Relaxed structures from a DFT study of an extra O atom in amorphous W2N

They can include metastable forms, forms that only their symmetry keeps from distorting, and reference structures, such as a clean host or a free molecule. Many lattices were held, and may come from another functional. Learned potentials proposed many of the starting structures, and made any amorphous part.

A cell of the glass after its guest was taken out (36 N and 72 W atoms), relaxed in r2SCAN:
108
Lattice="11.2979 0.0015 0.185 0.0006 11.2636 0.0506 0.1836 0.0491 11.0177" pbc="T T T"
W 3.066 0.773 0.163
N 3.482 10.042 0.178
N 7.298 0.597 0.488
N 7.133 7.84 0.587
W 6.746 9.847 0.57
W 10.66 4.379 0.683
N 1.991 8.034 0.697
N 7.209 3.134 0.753
W 3.457 5.372 0.95
W 10.971 1.226 1.139
N 1.301 5.179 1.11
W 8.556 6.465 1.172
W 0.263 7.06 1.179
W 1.621 9.9 1.333
W 1.691 3.101 1.414
W 5.732 1.507 1.539
W 5.916 4.554 1.536
N 8.513 9.801 1.68
W 5.595 7.388 1.781
W 4.449 9.929 2.02
N 11.075 10.64 2.019
W 8.107 0.422 2.304
W 8.378 4.011 2.303
N 9.353 2.016 2.471
W 2.916 7.738 2.596
W 10.176 8.867 2.623
N 0.81 1.69 2.698
W 3.023 0.894 2.761
W 3.868 3.323 2.929
N 8.656 7.543 3.134
W 1.688 5.316 3.239
W 10.187 5.928 3.338
N 6.738 1.594 3.401
W 10.67 3.278 3.432
W 7.221 6.195 3.643
W 7.584 9.336 3.629
W 0.554 11.058 3.617
W 4.524 5.759 3.666
W 5.467 0.113 3.923
W 0.737 7.982 4.167
N 8.828 11.026 4.239
W 6.199 3.36 4.324
W 8.514 1.951 4.463
W 1.5 2.638 4.525
W 5.141 8.343 4.506
W 2.837 9.805 4.495
N 2.167 0.649 4.739
W 8.544 4.555 5.189
W 9.423 7.522 5.214
N 6.381 9.964 5.194
W 2.855 6.933 5.424
N 0.848 9.768 5.393
W 10.042 10.057 5.422
W 3.327 4.283 5.468
W 0.211 5.165 5.506
W 3.816 1.617 5.581
N 7.679 6.612 6.011
W 5.736 5.88 6.114
W 10.571 2.634 6.176
N 6.835 4.022 6.294
W 0.785 0.473 6.428
N 8.687 1.563 6.365
W 4.671 10.447 6.412
W 7.198 8.561 6.513
N 9.676 4.331 6.969
N 8.702 9.992 7.023
W 1.964 9.197 7.096
N 5.058 1.2 7.218
W 5.215 3.362 7.263
N 2.742 7.3 7.444
W 1.687 3.321 7.469
W 9.163 6.233 7.563
W 0.775 6.625 7.616
W 4.708 7.854 7.593
W 9.614 0.398 7.718
W 8.168 2.969 7.788
N 5.885 9.584 7.789
W 3.407 5.385 7.976
W 10.149 8.703 8.027
W 3.205 0.809 8.192
N 1.25 1.317 8.154
N 7.516 5.793 8.696
W 7.644 9.982 8.819
N 7.954 1.25 8.895
W 10.491 3.986 8.884
N 2.311 10.078 8.857
N 6.572 3.491 8.977
W 5.86 1.475 9.109
W 4.43 10.014 9.223
W 5.626 5.473 9.318
W 0.453 10.9 9.315
N 9.753 10.374 9.398
N 5.632 7.455 9.459
W 7.77 7.622 9.65
W 3.625 3.247 9.806
W 1.234 8.419 9.841
W 1.111 2.276 9.906
N 6.116 10.793 9.94
W 1.572 5.157 9.955
N 3.185 6.365 10.02
W 10.408 6.583 10.022
W 8.095 4.614 10.3
W 8.636 2.044 10.603
N 10.499 2.671 10.691
N 4.932 1.841 10.772
W 4.057 7.977 10.782
N 4.949 4.419 10.857
W 9.925 9.021 10.876

A cell of the glass with one added O atom (36 N, 1 O and 72 W atoms), relaxed in r2SCAN:
109
Lattice="11.3429 0.0958 0.1849 0.0939 11.2047 -0.1757 0.1806 -0.1729 11.2109" pbc="T T T"
N 9.025 7.473 0.032
W 5.367 9.279 0.173
W 10.525 6.134 0.306
W 11.077 0.286 0.489
W 10.302 3.006 0.525
W 7.562 6.067 0.464
W 0.798 8.769 0.48
W 1.75 1.998 0.638
W 2.122 6.324 0.646
W 3.548 3.937 0.811
W 4.958 6.467 0.897
N 10.419 9.64 1.024
N 7.19 9.367 1.344
W 4.781 1.176 1.4
W 7.595 2.039 1.477
N 4.029 10.47 1.543
N 8.819 0.387 1.604
W 8.877 8.268 1.844
W 0.926 4.332 1.893
W 3.338 8.515 1.942
N 1.548 7.805 2.116
N 9.304 2.853 2.329
W 9.091 4.963 2.253
W 2.109 11.153 2.292
W 5.827 4.136 2.359
W 11.238 6.911 2.739
W 10.401 10.574 2.77
W 7.54 10.78 2.804
W 6.42 8.124 2.862
W 11.316 2.258 3.075
W 3.067 2.637 3.06
W 3.248 5.45 3.062
N 5.32 6.236 3.078
N 10.17 8.499 3.37
N 1.146 5.632 3.627
N 0.701 10.196 3.553
W 4.65 10.248 3.626
W 5.676 1.705 3.828
N 1.69 1.376 3.931
W 8.212 2.991 4.112
N 8.622 5.026 4.229
N 9.046 10.873 4.228
W 8.911 7.085 4.298
N 6.254 3.59 4.386
N 6.351 11.17 4.351
N 2.745 4.065 4.532
W 4.188 7.434 4.528
W 10.788 4.954 4.647
W 6.602 5.639 4.569
W 2.047 9.5 4.622
N 10.393 2.942 4.805
N 5.645 8.809 4.75
N 2.369 7.673 5.235
W 3.089 0.652 5.296
W 1.069 2.914 5.312
W 4.501 3.739 5.408
W 9.806 1.14 5.54
W 9.004 9.376 5.581
W 2.203 5.689 5.693
N 8.025 2.042 5.853
N 10.035 7.614 5.884
W 6.673 7.66 6.091
W 5.687 10.569 6.218
N 0.255 1.362 6.329
N 3.033 2.465 6.315
N 9.951 5.112 6.501
N 7.642 10.443 6.5
N 10.506 10.364 6.66
W 1.109 10.851 6.849
O 4.159 9.438 6.928
W 8.713 3.526 7.029
W 4.716 5.963 6.978
W 4.768 1.703 7.177
N 1.046 6.686 7.199
W 2.528 8.197 7.276
W 11.138 8.446 7.266
W 0.233 4.697 7.418
W 8.86 6.665 7.355
W 7.643 1.057 7.594
W 2.947 3.767 7.844
W 10.543 2.172 8.079
N 7.822 4.979 8.117
W 7.768 9.376 8.204
W 3.441 10.956 8.188
W 6.189 3.589 8.341
N 0.999 3.074 8.419
W 5.209 8.713 8.467
W 10.083 10.822 8.756
N 4.655 6.829 8.881
W 6.68 6.382 9.009
W 1.152 6.766 9.277
W 1.198 9.573 9.282
W 1.354 1.228 9.403
W 9.855 7.905 9.449
W 5.847 0.476 9.523
N 6.445 9.755 9.723
W 3.829 2.181 9.829
W 8.813 4.482 9.807
W 4.07 5.164 9.77
N 8.973 9.624 9.933
W 8.31 1.908 9.973
N 10.342 1.362 10.131
W 1.388 4.124 10.184
W 3.339 7.951 10.178
N 10.716 4.264 10.359
W 6.205 3.623 10.94
N 6.44 7.285 10.86
W 3.071 10.646 10.89
W 7.76 10.751 11.127

A cell of the glass after its guest was taken out (36 N and 72 W atoms), relaxed in r2SCAN:
108
Lattice="11.3429 0.0958 0.1849 0.0939 11.2047 -0.1757 0.1806 -0.1729 11.2109" pbc="T T T"
N 9.03 7.549 0.115
W 5.334 9.302 0.114
W 10.5 6.149 0.34
W 11.087 0.292 0.515
W 10.297 3.007 0.507
W 7.571 6.122 0.459
W 0.797 8.787 0.475
W 1.744 2.009 0.617
W 2.106 6.342 0.636
W 3.563 3.945 0.816
W 4.917 6.532 0.82
N 10.422 9.64 1.079
N 7.166 9.425 1.325
W 4.772 1.212 1.409
W 7.61 2.066 1.447
N 4.04 10.482 1.521
N 8.827 0.415 1.553
W 0.936 4.343 1.901
W 8.806 8.315 1.924
W 3.311 8.525 1.943
N 1.513 7.815 2.123
W 9.064 4.99 2.237
N 9.309 2.872 2.321
W 5.914 4.333 2.345
W 2.119 11.15 2.276
W 11.208 6.94 2.792
W 6.337 8.076 2.776
W 10.456 10.612 2.788
W 7.566 10.823 2.774
N 5.263 6.255 2.919
W 11.338 2.245 3.056
W 3.082 2.641 3.059
W 3.294 5.485 3.062
N 10.075 8.498 3.484
N 1.144 5.633 3.592
N 0.729 10.184 3.556
W 4.68 10.247 3.603
W 5.71 1.753 3.811
N 1.731 1.363 3.921
W 8.241 2.997 4.11
N 8.596 5.014 4.22
N 9.078 10.971 4.204
N 6.261 3.677 4.346
W 8.845 6.988 4.356
N 6.267 -0.001 4.474
N 2.765 4.074 4.522
W 4.138 7.474 4.549
W 2.085 9.503 4.643
W 10.826 4.948 4.689
N 5.693 8.764 4.674
N 10.387 2.95 4.768
N 2.304 7.648 5.223
W 3.122 0.568 5.319
W 1.102 2.9 5.266
W 4.492 3.668 5.424
W 9.072 9.37 5.456
W 9.832 1.179 5.588
W 6.871 5.117 5.599
W 2.214 5.671 5.697
N 7.999 1.995 5.826
N 10.032 7.54 5.884
W 6.651 7.673 6.077
W 5.747 10.493 6.238
N 3.033 2.419 6.292
N 0.271 1.409 6.365
N 7.735 10.397 6.443
N 9.989 5.045 6.544
N 10.504 10.356 6.677
W 1.115 10.877 6.887
W 8.608 3.548 6.98
W 4.634 6.062 6.974
W 4.744 1.609 7.165
N 1.045 6.704 7.222
W 2.53 8.191 7.213
W 11.074 8.448 7.26
W 0.272 4.71 7.424
W 8.865 6.621 7.369
W 7.668 1.011 7.557
W 2.95 3.691 7.849
W 10.519 2.135 8.142
W 3.459 10.781 8.083
W 6.128 3.711 8.162
N 7.832 4.997 8.199
W 7.773 9.331 8.153
N 0.99 3.073 8.414
W 5.153 8.778 8.384
W 10.072 10.824 8.771
N 4.611 6.869 8.864
W 6.638 6.41 9.014
W 1.408 1.258 9.344
W 1.121 6.8 9.28
W 1.178 9.587 9.27
W 5.895 0.475 9.487
W 9.826 7.861 9.478
W 4.061 5.141 9.726
N 6.447 9.742 9.657
W 3.864 2.144 9.828
W 8.805 4.499 9.84
N 8.957 9.595 9.917
W 8.254 1.913 9.976
N 10.278 1.336 10.184
W 1.386 4.144 10.205
W 3.332 7.956 10.163
N 10.723 4.293 10.378
N 6.457 7.334 10.823
W 6.168 3.656 10.933
W 3.082 10.657 10.855
W 7.78 10.723 11.091

A cell of the glass after its guest was taken out (36 N and 72 W atoms), relaxed in r2SCAN:
108
Lattice="11.3429 0.0958 0.1849 0.0939 11.2047 -0.1757 0.1806 -0.1729 11.2109" pbc="T T T"
W 5.377 9.288 0.148
N 9.061 7.517 0.169
W 7.594 6.096 0.412
W 10.507 6.094 0.351
W 11.027 0.335 0.504
W 10.262 3.07 0.505
W 0.777 8.811 0.524
W 1.79 2.028 0.641
W 2.14 6.357 0.658
W 3.644 3.972 0.839
W 4.999 6.491 0.875
N 10.399 9.668 1.093
W 4.828 1.163 1.32
N 7.243 9.44 1.287
N 8.813 0.47 1.527
W 7.576 2.119 1.51
N 4.006 10.497 1.498
W 0.953 4.35 1.857
W 8.812 8.315 1.948
W 3.33 8.532 1.933
N 1.539 7.809 2.119
N 9.321 2.921 2.347
W 9.118 5.032 2.327
W 2.092 11.148 2.296
W 6.191 4.499 2.609
W 6.337 8.183 2.741
W 11.234 6.929 2.839
W 10.447 10.661 2.795
W 7.555 10.849 2.76
W 11.324 2.237 2.989
W 3.336 5.466 3.045
N 5.272 6.347 2.971
W 3.096 2.612 3.06
N 10.048 8.466 3.526
W 4.666 10.327 3.544
N 1.243 5.645 3.577
N 0.703 10.161 3.551
W 5.663 1.757 3.733
N 1.721 1.367 3.924
N 7.769 5.235 3.933
W 8.165 3.158 4.145
N 9.067 10.968 4.223
W 8.952 6.85 4.41
N 6.244 0.031 4.473
N 6.188 3.578 4.535
N 2.772 4.045 4.494
W 10.937 4.903 4.619
W 4.248 7.4 4.621
N 5.667 8.801 4.624
W 2.082 9.455 4.61
N 10.426 2.961 4.705
W 3.071 0.488 5.338
W 1.122 2.841 5.33
N 2.392 7.632 5.251
W 9.186 9.288 5.382
W 9.879 1.217 5.467
W 4.435 3.681 5.512
W 2.187 5.62 5.677
N 8.037 1.972 5.781
W 6.805 5.158 5.847
N 10.15 7.52 5.903
W 6.735 7.903 6.106
W 5.717 10.628 6.239
N 0.288 1.273 6.3
N 2.976 2.397 6.314
N 9.868 5.046 6.338
N 7.671 10.013 6.337
N 10.441 10.259 6.761
W 1.087 10.772 6.89
W 8.714 3.432 7.029
W 4.62 6.08 7
W 4.617 1.62 7.254
N 1.057 6.627 7.273
W 8.885 6.649 7.334
W 2.539 8.126 7.265
W 7.571 0.942 7.448
W 11.119 8.386 7.353
W 11.477 4.808 7.514
W 2.913 3.733 7.891
N 7.692 5.027 7.902
W 10.627 2.145 8.034
W 3.417 10.646 8.014
W 7.753 9.303 8.204
W 6.129 3.645 8.259
N 0.998 3.102 8.403
W 5.191 8.805 8.413
W 10.019 10.84 8.822
N 4.615 6.912 8.888
W 6.643 6.444 8.988
W 1.144 6.813 9.343
W 1.154 9.566 9.327
W 5.909 0.573 9.513
W 1.272 1.164 9.453
W 9.791 7.803 9.521
W 8.867 4.594 9.626
W 4.078 5.157 9.727
N 6.451 9.814 9.682
W 8.309 1.962 9.816
W 3.889 2.203 9.889
N 8.969 9.547 9.958
N 10.416 1.416 10.116
W 1.398 4.122 10.186
W 3.36 7.967 10.213
N 10.722 4.308 10.314
N 6.505 7.333 10.817
W 3.057 10.673 10.84
W 6.252 3.569 10.968
W 7.82 10.792 11.066

A cell of the glass with one added O atom (36 N, 1 O and 72 W atoms), relaxed in r2SCAN:
109
Lattice="11.3429 0.0958 0.1849 0.0939 11.2047 -0.1757 0.1806 -0.1729 11.2109" pbc="T T T"
N 9.072 7.54 0.128
W 5.37 9.286 0.142
W 10.541 6.124 0.304
W 11.06 0.305 0.534
W 10.303 2.992 0.523
W 7.62 6.122 0.461
W 0.792 8.789 0.493
W 1.777 2.014 0.63
W 2.13 6.348 0.632
W 3.603 3.954 0.846
W 4.958 6.534 0.857
N 10.417 9.648 1.081
N 7.217 9.447 1.318
W 4.785 1.187 1.352
N 8.89 0.455 1.496
W 7.597 2.069 1.504
N 4.038 10.482 1.508
W 0.951 4.352 1.863
W 8.838 8.325 1.92
W 3.332 8.527 1.929
N 1.547 7.802 2.102
N 9.323 2.913 2.326
W 9.207 5.02 2.302
W 2.111 11.147 2.284
W 6.09 4.43 2.594
W 11.235 6.945 2.817
W 6.369 8.164 2.783
W 10.46 10.628 2.797
W 7.577 10.868 2.759
N 5.271 6.332 2.911
W 11.352 2.259 3.059
W 3.066 2.627 3.077
W 3.311 5.458 3.055
N 10.075 8.478 3.508
N 1.209 5.64 3.571
N 0.72 10.161 3.552
W 4.672 10.242 3.602
W 5.623 1.679 3.749
N 7.794 5.175 3.755
N 1.698 1.356 3.927
W 8.181 3.092 4.095
N 9.086 10.969 4.216
W 8.899 6.888 4.333
N 6.367 11.171 4.319
N 6.19 3.462 4.465
N 2.749 4.064 4.522
W 4.215 7.406 4.533
W 10.903 4.928 4.624
W 2.085 9.474 4.614
N 5.687 8.754 4.686
N 10.385 2.974 4.75
W 3.087 0.59 5.294
W 1.103 2.881 5.344
N 2.411 7.658 5.251
W 9.039 9.309 5.386
W 9.855 1.206 5.526
W 4.45 3.68 5.47
W 6.792 5.156 5.5
W 2.251 5.664 5.725
N 8.052 2.026 5.79
N 10.03 7.528 5.86
W 6.677 7.646 6.108
W 5.749 10.544 6.185
N 3 2.416 6.326
N 0.259 1.347 6.352
N 9.976 5.055 6.437
N 7.751 10.421 6.44
N 10.45 10.306 6.699
W 8.611 3.599 6.92
O 4.171 9.419 6.881
W 1.081 10.817 6.863
W 4.613 6.013 7.047
W 4.727 1.63 7.178
N 1.039 6.704 7.203
W 8.835 6.584 7.304
W 2.502 8.204 7.279
W 11.027 8.413 7.263
W 0.241 4.716 7.375
W 7.659 1.052 7.547
W 2.927 3.709 7.887
W 10.522 2.159 8.092
W 7.75 9.336 8.132
W 6.133 3.655 8.234
N 7.836 4.962 8.2
W 3.418 10.888 8.201
N 0.973 3.079 8.41
W 5.214 8.698 8.427
W 10.062 10.828 8.789
N 4.66 6.835 8.944
W 6.685 6.392 9.026
W 1.128 6.804 9.291
W 1.148 9.569 9.287
W 1.34 1.23 9.375
W 5.896 0.475 9.46
W 9.797 7.842 9.464
N 6.447 9.766 9.68
W 8.831 4.497 9.822
W 4.079 5.126 9.772
W 3.877 2.188 9.857
N 8.942 9.584 9.904
W 8.268 1.924 9.976
N 10.307 1.38 10.145
W 1.401 4.133 10.178
W 3.351 7.983 10.178
N 10.737 4.26 10.374
N 6.508 7.321 10.848
W 3.037 10.668 10.874
W 6.237 3.661 11.022
W 7.792 10.758 11.091

A cell of the glass after its guest was taken out (36 N and 72 W atoms), relaxed in r2SCAN:
108
Lattice="11.3429 0.0958 0.1849 0.0939 11.2047 -0.1757 0.1806 -0.1729 11.2109" pbc="T T T"
W 5.355 9.298 0.117
N 9.077 7.554 0.159
W 10.533 6.121 0.311
W 7.613 6.141 0.447
W 10.309 3.02 0.538
W 0.81 8.811 0.502
W 11.07 0.314 0.552
W 1.767 2.016 0.625
W 2.124 6.351 0.638
W 3.603 3.963 0.832
W 4.953 6.527 0.846
N 10.43 9.649 1.101
W 4.757 1.196 1.336
N 7.207 9.463 1.315
N 8.909 0.466 1.487
W 7.595 2.064 1.528
N 4.04 10.483 1.493
W 0.951 4.362 1.873
W 8.823 8.343 1.941
W 3.334 8.526 1.928
N 1.545 7.804 2.109
N 9.321 2.932 2.331
W 9.202 5.049 2.303
W 2.12 11.128 2.269
W 6.1 4.457 2.581
W 7.603 10.878 2.744
W 11.236 6.948 2.837
W 6.34 8.148 2.756
W 10.491 10.622 2.814
N 5.256 6.337 2.923
W 11.367 2.255 3.079
W 3.057 2.614 3.055
W 3.319 5.453 3.054
N 10.071 8.481 3.52
N 1.214 5.639 3.586
N 0.751 10.146 3.567
W 4.686 10.243 3.597
W 5.652 1.687 3.728
N 7.785 5.201 3.764
N 1.731 1.338 3.929
W 8.171 3.126 4.093
N 9.101 10.972 4.219
W 8.886 6.904 4.345
N 6.378 11.185 4.283
N 6.171 3.489 4.457
N 2.749 4.04 4.519
W 4.209 7.406 4.582
W 2.122 9.474 4.642
N 10.376 2.995 4.744
W 10.904 4.942 4.656
N 5.693 8.762 4.664
N 2.365 7.631 5.244
W 3.122 0.537 5.331
W 1.092 2.861 5.327
W 9.05 9.319 5.411
W 9.84 1.224 5.504
W 4.431 3.648 5.483
W 6.759 5.183 5.507
W 2.203 5.643 5.7
N 8.045 2.05 5.781
N 10.026 7.522 5.876
W 6.666 7.712 6.108
W 5.816 10.54 6.234
N 0.245 1.329 6.34
N 2.984 2.383 6.322
N 9.964 5.06 6.46
N 7.825 10.478 6.469
N 10.471 10.287 6.738
W 8.586 3.619 6.919
W 1.094 10.813 6.885
W 4.579 6.043 7.01
W 4.702 1.591 7.201
N 1.02 6.673 7.226
W 8.822 6.584 7.318
W 2.514 8.135 7.251
W 11.025 8.4 7.292
W 0.23 4.701 7.384
W 7.666 1.089 7.551
W 2.931 3.66 7.897
W 3.44 10.691 8.029
W 10.516 2.152 8.08
W 7.786 9.356 8.137
N 7.8 4.974 8.207
W 6.134 3.651 8.254
N 0.972 3.064 8.411
W 5.182 8.774 8.374
W 10.072 10.831 8.819
N 4.611 6.881 8.886
W 6.641 6.408 9.012
W 1.12 6.815 9.306
W 1.151 9.573 9.295
W 1.328 1.209 9.372
W 5.894 0.458 9.452
W 9.771 7.802 9.476
W 4.071 5.144 9.744
N 6.459 9.738 9.654
W 8.834 4.517 9.815
W 3.898 2.172 9.872
N 8.953 9.564 9.917
W 8.28 1.92 9.995
N 10.34 1.401 10.15
W 1.408 4.121 10.186
W 3.356 7.965 10.184
N 10.742 4.27 10.372
N 6.495 7.331 10.829
W 3.075 10.67 10.817
W 6.239 3.641 11.024
W 7.814 10.751 11.067

A cell of the glass with one added O atom (36 N, 1 O and 72 W atoms), relaxed in r2SCAN:
109
Lattice="11.3429 0.0958 0.1849 0.0939 11.2047 -0.1757 0.1806 -0.1729 11.2109" pbc="T T T"
N 9.083 7.565 0.159
W 5.33 9.335 0.154
W 10.53 6.123 0.3
W 7.608 6.163 0.432
W 10.31 3.006 0.544
W 0.824 8.804 0.498
W 11.066 0.3 0.589
W 1.757 2.009 0.631
W 2.111 6.352 0.635
W 3.58 3.956 0.815
W 4.941 6.497 0.793
N 10.441 9.633 1.122
N 7.222 9.505 1.294
W 4.744 1.2 1.401
N 8.977 0.472 1.453
W 7.622 2.045 1.506
N 4.02 10.476 1.528
W 0.934 4.361 1.871
W 8.813 8.365 1.931
W 3.334 8.507 1.965
N 1.533 7.794 2.124
N 9.323 2.933 2.339
W 9.186 5.047 2.293
W 2.118 11.105 2.29
W 6.073 4.412 2.571
W 6.326 8.124 2.642
W 7.604 10.945 2.724
W 11.221 6.934 2.824
W 10.517 10.59 2.842
N 5.237 6.305 2.857
W 3.299 5.442 3.018
W 11.375 2.238 3.085
W 3.035 2.611 3.053
N 10.057 8.479 3.517
N 1.195 5.635 3.588
N 0.764 10.119 3.606
W 4.718 10.241 3.6
N 7.772 5.199 3.746
W 5.635 1.663 3.773
N 1.73 1.32 3.943
W 8.156 3.126 4.09
N 9.102 10.965 4.221
W 8.902 6.891 4.341
N 6.41 11.146 4.308
N 6.167 3.493 4.461
N 2.742 4.045 4.506
W 4.276 7.394 4.486
N 5.799 8.684 4.515
W 10.889 4.927 4.648
W 2.156 9.426 4.64
N 10.382 2.985 4.74
N 2.414 7.588 5.249
W 3.133 0.514 5.317
W 1.097 2.839 5.337
W 9.052 9.306 5.414
W 9.851 1.224 5.498
W 4.435 3.674 5.47
W 6.774 5.224 5.493
W 2.19 5.637 5.687
N 8.046 2.052 5.779
N 10.032 7.518 5.87
W 6.665 7.748 6.137
N 0.25 1.308 6.348
N 3.001 2.383 6.304
W 5.842 10.674 6.261
N 9.969 5.051 6.473
N 7.846 10.455 6.483
O 4.555 7.909 6.609
N 10.48 10.268 6.74
W 8.566 3.632 6.905
W 1.11 10.773 6.861
W 4.529 5.872 7.057
W 4.742 1.619 7.177
N 1.031 6.695 7.237
W 8.812 6.588 7.303
W 2.513 8.139 7.273
W 11.023 8.386 7.295
W 0.244 4.713 7.375
W 7.733 1.077 7.55
W 2.894 3.615 7.913
W 10.487 2.153 8.074
W 3.426 10.812 8.086
N 7.796 5 8.213
W 7.768 9.364 8.169
W 6.143 3.667 8.26
N 0.928 3.061 8.406
W 5.151 8.917 8.441
W 10.076 10.82 8.816
N 4.632 6.903 8.877
W 6.631 6.449 9.026
W 1.11 6.826 9.317
W 1.156 9.577 9.288
W 1.258 1.203 9.396
W 5.917 0.549 9.478
W 9.767 7.802 9.474
W 4.054 5.12 9.714
N 6.455 9.806 9.693
W 8.807 4.516 9.825
W 3.858 2.157 9.854
N 8.96 9.573 9.926
W 8.284 1.93 10.003
N 10.343 1.395 10.155
W 1.388 4.116 10.177
W 3.382 7.944 10.199
N 10.714 4.259 10.384
N 6.493 7.372 10.832
W 3.062 10.669 10.842
W 6.233 3.675 11.012
W 7.819 10.776 11.064

A cell of the glass after its guest was taken out (36 N and 72 W atoms), relaxed in r2SCAN:
108
Lattice="11.3429 0.0958 0.1849 0.0939 11.2047 -0.1757 0.1806 -0.1729 11.2109" pbc="T T T"
W 5.34 9.308 0.117
N 9.08 7.563 0.174
W 10.533 6.123 0.309
W 7.611 6.156 0.445
W 10.31 3.011 0.533
W 0.813 8.809 0.499
W 11.067 0.313 0.574
W 1.762 2.021 0.625
W 2.124 6.351 0.639
W 3.598 3.962 0.822
W 4.945 6.529 0.841
N 10.435 9.641 1.117
N 7.196 9.49 1.318
W 4.748 1.211 1.371
N 8.954 0.472 1.451
W 7.615 2.058 1.501
N 4.035 10.493 1.493
W 0.947 4.373 1.876
W 8.804 8.363 1.946
W 3.331 8.535 1.926
N 1.546 7.803 2.111
N 9.324 2.932 2.331
W 9.201 5.045 2.301
W 2.118 11.13 2.274
W 6.08 4.434 2.569
W 6.319 8.142 2.732
W 7.607 10.928 2.731
W 11.232 6.953 2.828
W 10.509 10.611 2.828
N 5.252 6.325 2.915
W 3.042 2.623 3.05
W 11.367 2.26 3.084
W 3.313 5.445 3.061
N 10.058 8.486 3.522
N 1.205 5.649 3.592
N 0.76 10.143 3.586
W 4.695 10.238 3.596
W 5.63 1.676 3.756
N 7.782 5.192 3.751
N 1.728 1.343 3.933
W 8.155 3.109 4.084
N 9.106 10.974 4.22
W 8.888 6.901 4.342
N 6.392 11.172 4.29
N 6.159 3.491 4.453
N 2.735 4.042 4.526
W 4.234 7.383 4.592
N 5.713 8.747 4.644
W 2.143 9.471 4.643
N 10.367 3.01 4.74
W 10.894 4.954 4.656
W 3.128 0.541 5.324
W 1.082 2.861 5.338
N 2.391 7.634 5.253
W 9.068 9.315 5.414
W 9.843 1.236 5.487
W 4.425 3.66 5.482
W 6.769 5.185 5.494
W 2.203 5.649 5.708
N 8.035 2.043 5.778
N 10.036 7.504 5.872
W 6.673 7.708 6.11
W 5.822 10.549 6.233
N 0.241 1.32 6.337
N 2.987 2.384 6.321
N 9.966 5.044 6.474
N 7.833 10.462 6.466
N 10.475 10.267 6.745
W 8.569 3.616 6.907
W 1.093 10.801 6.88
W 4.578 6.035 7.014
W 4.71 1.585 7.192
N 1.026 6.675 7.225
W 8.82 6.574 7.312
W 2.52 8.143 7.258
W 11.024 8.384 7.297
W 0.24 4.698 7.384
W 7.69 1.071 7.548
W 2.933 3.644 7.907
W 3.444 10.686 8.024
W 10.509 2.151 8.073
W 7.79 9.348 8.138
N 7.797 4.976 8.211
W 6.136 3.653 8.254
N 0.965 3.061 8.412
W 5.19 8.783 8.385
W 10.072 10.827 8.817
N 4.601 6.886 8.881
W 6.636 6.415 9.017
W 1.119 6.815 9.307
W 1.149 9.572 9.297
W 1.303 1.197 9.378
W 5.912 0.48 9.451
W 9.768 7.788 9.48
W 4.07 5.14 9.741
N 6.46 9.752 9.656
W 8.823 4.52 9.821
W 3.893 2.164 9.862
N 8.959 9.559 9.92
W 8.28 1.918 10
N 10.338 1.403 10.145
W 1.404 4.121 10.185
W 3.359 7.97 10.185
N 10.735 4.267 10.374
N 6.49 7.344 10.832
W 3.074 10.683 10.816
W 6.242 3.671 11.02
W 7.821 10.747 11.065
